Relaxed surfaces of ZrGeSb (P4/nmm)

Miller indices refer to the conventional cell with roughly a = 3.8 Å, c = 8.6 Å. A slab's termination, or an adsorbate's site, needn't be the most stable one. Unless it was free, the lattice is the bulk crystal's, which may come from another functional.

A (001) slab with H added as an adsorbate (Ge8HSb8Zr8), relaxed in RPBE with the first 16 atoms held:
25
Lattice="7.7333 0 0 0 7.7333 0 0 0 21.8141" pbc="T T F"
Sb 2.9 2.9 6.403
Sb 6.767 2.9 6.403
Sb 2.9 6.767 6.403
Sb 6.767 6.767 6.403
Zr 0.967 0.967 7.461
Zr 4.833 0.967 7.461
Zr 0.967 4.833 7.461
Zr 4.833 4.833 7.461
Ge 2.9 0.967 9.657
Ge 6.767 0.967 9.657
Ge 0.967 2.9 9.657
Ge 4.833 2.9 9.657
Ge 2.9 4.833 9.657
Ge 6.767 4.833 9.657
Ge 0.967 6.767 9.657
Ge 4.833 6.767 9.657
Zr 2.916 2.916 11.847
Zr 6.751 2.917 11.846
Zr 2.917 6.751 11.846
Zr 6.75 6.75 11.847
Sb 4.834 0.967 12.866
Sb 0.967 4.834 12.866
Sb 0.967 0.967 13.037
Sb 4.834 4.834 13.044
H 0.967 0.967 14.759

A (001) slab with H added as an adsorbate (Ge8HSb8Zr8), relaxed in RPBE with the first 16 atoms held:
25
Lattice="7.7333 0 0 0 7.7333 0 0 0 21.8141" pbc="T T F"
Sb 2.9 2.9 6.403
Sb 6.767 2.9 6.403
Sb 2.9 6.767 6.403
Sb 6.767 6.767 6.403
Zr 0.967 0.967 7.461
Zr 4.833 0.967 7.461
Zr 0.967 4.833 7.461
Zr 4.833 4.833 7.461
Ge 2.9 0.967 9.657
Ge 6.767 0.967 9.657
Ge 0.967 2.9 9.657
Ge 4.833 2.9 9.657
Ge 2.9 4.833 9.657
Ge 6.767 4.833 9.657
Ge 0.967 6.767 9.657
Ge 4.833 6.767 9.657
Zr 2.872 6.784 11.837
Zr 6.795 6.784 11.837
Zr 2.81 2.859 11.863
Zr 6.857 2.859 11.863
H 0.967 3.447 12.634
Sb 4.833 4.797 12.637
Sb 4.833 0.985 12.818
Sb 0.967 0.877 13.234
Sb 0.967 5.174 13.502

A (001) slab with OH added as an adsorbate (Ge8HOSb8Zr8), relaxed in RPBE with the first 16 atoms held:
26
Lattice="7.7333 0 0 0 7.7333 0 0 0 21.8141" pbc="T T F"
Sb 2.9 2.9 6.403
Sb 6.767 2.9 6.403
Sb 2.9 6.767 6.403
Sb 6.767 6.767 6.403
Zr 0.967 0.967 7.461
Zr 4.833 0.967 7.461
Zr 0.967 4.833 7.461
Zr 4.833 4.833 7.461
Ge 2.9 0.967 9.657
Ge 6.767 0.967 9.657
Ge 0.967 2.9 9.657
Ge 4.833 2.9 9.657
Ge 2.9 4.833 9.657
Ge 6.767 4.833 9.657
Ge 0.967 6.767 9.657
Ge 4.833 6.767 9.657
Zr 2.923 2.942 11.847
Zr 6.744 2.942 11.847
Zr 2.922 6.724 11.848
Zr 6.745 6.724 11.848
Sb 4.833 0.966 12.815
Sb 0.967 0.965 12.907
Sb 0.967 4.834 12.943
Sb 4.833 4.831 13.161
O 0.967 0.828 14.944
H 0.967 1.725 15.322

A (001) slab with OH added as an adsorbate (Ge8HOSb8Zr8), relaxed in RPBE with the first 16 atoms held:
26
Lattice="7.7333 0 0 0 7.7333 0 0 0 21.8141" pbc="T T F"
Sb 2.9 2.9 6.403
Sb 6.767 2.9 6.403
Sb 2.9 6.767 6.403
Sb 6.767 6.767 6.403
Zr 0.967 0.967 7.461
Zr 4.833 0.967 7.461
Zr 0.967 4.833 7.461
Zr 4.833 4.833 7.461
Ge 2.9 0.967 9.657
Ge 6.767 0.967 9.657
Ge 0.967 2.9 9.657
Ge 4.833 2.9 9.657
Ge 2.9 4.833 9.657
Ge 6.767 4.833 9.657
Ge 0.967 6.767 9.657
Ge 4.833 6.767 9.657
Zr 6.677 2.885 11.839
Zr 2.966 6.758 11.849
Zr 2.948 2.876 11.913
Zr 6.657 6.727 11.862
Sb 0.937 4.825 12.631
Sb 0.973 0.975 12.753
Sb 4.843 0.92 13.119
Sb 4.836 4.832 13.164
O 1.954 2.251 14.197
H 2.63 1.729 14.679
